Relaxed surfaces of TiZr3C4 (C2/m)

Miller indices refer to the conventional cell with roughly a = 10.8 Å, b = 3.3 Å, c = 5.7 Å, beta = 100.0°. A slab's termination, or an adsorbate's site, needn't be the most stable one. Unless it was free, the lattice is the bulk crystal's, which may come from another functional.

A (31-1) slab (16 C, 4 Ti and 12 Zr atoms), relaxed in RPBE:
32
Lattice="6.5776 0 0 3.2887 6.5757 0 0 0 22.0715" pbc="T T F"
C 3.336 3.33 7.54
C 6.537 3.321 7.539
C 6.532 6.537 7.534
Zr 1.636 1.619 7.603
Zr 4.941 1.655 7.623
Zr 8.229 4.938 7.596
C 3.331 6.537 7.61
Ti 4.918 4.945 7.752
C 4.896 4.965 9.847
Zr 3.297 0.008 9.891
Ti 6.565 0.005 9.889
C 1.611 1.618 9.856
C 4.968 1.611 9.901
Zr 3.294 3.287 9.887
Zr 6.571 3.28 9.892
C 8.258 4.965 9.858
C 3.319 0.03 12.216
C 6.539 0.037 12.171
Zr 1.633 1.64 12.18
Ti 4.942 1.643 12.183
C 3.322 3.259 12.224
C 6.538 3.259 12.214
Zr 4.925 4.937 12.185
Zr 8.225 4.944 12.18
Ti 3.3 3.278 14.319
Zr 9.855 6.569 14.448
Zr 3.294 0.029 14.468
C 1.687 1.687 14.538
C 4.887 1.687 14.461
Zr 6.567 3.286 14.476
C 4.883 4.894 14.532
C 8.259 4.903 14.532

A (31-1) slab with H added as an adsorbate (16 C, 1 H, 4 Ti and 12 Zr atoms), relaxed in RPBE with the first 16 atoms held:
33
Lattice="6.5776 0 0 3.2887 6.5757 0 0 0 22.0715" pbc="T T F"
C 3.336 3.33 6.29
C 6.537 3.321 6.289
Zr 8.229 4.938 6.346
C 6.532 6.537 6.284
Zr 1.636 1.619 6.353
Zr 4.941 1.655 6.373
C 3.331 6.537 6.36
Ti 4.918 4.945 6.502
Zr 3.297 0.008 8.641
Ti 6.565 0.005 8.639
C 1.611 1.618 8.606
Zr 3.294 3.287 8.637
Zr 6.571 3.28 8.642
C 4.896 4.965 8.597
C 8.258 4.965 8.608
C 4.968 1.611 8.651
C 6.534 0.037 10.937
Zr 1.632 1.647 10.913
Ti 4.939 1.634 10.912
Zr 4.924 4.941 10.926
Zr 8.226 4.941 10.939
C 3.325 0.032 10.978
C 3.319 3.262 10.982
C 6.544 3.266 10.971
Ti 3.341 3.25 13.05
Zr 0.017 0.028 13.178
Zr 3.263 0.06 13.205
C 4.88 1.7 13.214
Zr 6.528 3.268 13.2
C 1.676 1.676 13.288
C 4.885 4.897 13.281
C 8.26 4.907 13.332
H 8.254 4.746 14.449

A (31-1) slab with N added as an adsorbate (16 C, 1 N, 4 Ti and 12 Zr atoms), relaxed in RPBE with the first 16 atoms held:
33
Lattice="6.5776 0 0 3.2887 6.5757 0 0 0 22.0715" pbc="T T F"
C 3.336 3.33 6.29
C 6.537 3.321 6.289
Zr 8.229 4.938 6.346
C 6.532 6.537 6.284
Zr 1.636 1.619 6.353
Zr 4.941 1.655 6.373
C 3.331 6.537 6.36
Ti 4.918 4.945 6.502
Zr 3.297 0.008 8.641
Ti 6.565 0.005 8.639
C 1.611 1.618 8.606
Zr 3.294 3.287 8.637
Zr 6.571 3.28 8.642
C 4.896 4.965 8.597
C 8.258 4.965 8.608
C 4.968 1.611 8.651
C 6.537 0.043 10.938
Zr 1.635 1.638 10.921
Ti 4.945 1.624 10.904
Zr 4.935 4.945 10.93
Zr 8.221 4.94 10.936
C 3.316 0.034 10.956
C 3.322 3.254 10.981
C 6.542 3.26 10.969
Ti 3.386 3.215 13.039
Zr 3.245 0.064 13.238
Zr 6.593 0.055 13.208
C 4.874 1.717 13.179
Zr 6.493 3.26 13.224
C 4.809 4.865 13.248
C 1.633 1.631 13.31
C 8.29 4.855 13.307
N 7.807 5.124 14.458

A (31-1) slab with N added as an adsorbate (16 C, 1 N, 4 Ti and 12 Zr atoms), relaxed in RPBE with the first 16 atoms held:
33
Lattice="6.5776 0 0 3.2887 6.5757 0 0 0 22.0715" pbc="T T F"
C 3.336 3.33 6.29
C 6.537 3.321 6.289
Zr 8.229 4.938 6.346
C 6.532 6.537 6.284
Zr 1.636 1.619 6.353
Zr 4.941 1.655 6.373
C 3.331 6.537 6.36
Ti 4.918 4.945 6.502
Zr 3.297 0.008 8.641
Ti 6.565 0.005 8.639
C 1.611 1.618 8.606
Zr 3.294 3.287 8.637
Zr 6.571 3.28 8.642
C 4.896 4.965 8.597
C 8.258 4.965 8.608
C 4.968 1.611 8.651
C 6.535 0.036 10.906
Zr 1.629 1.644 10.942
Ti 4.959 1.634 10.931
Zr 8.23 4.946 10.921
Zr 4.93 4.956 10.912
C 3.322 0.024 10.981
C 3.322 3.27 10.984
C 6.54 3.26 10.969
Ti 3.386 3.336 13.043
C 4.83 1.697 13.172
Zr 6.495 3.298 13.229
C 4.868 4.842 13.247
Zr 6.618 6.539 13.225
Zr 9.809 6.536 13.218
C 1.72 1.715 13.307
C 8.215 4.948 13.306
N 1.21 1.468 14.456
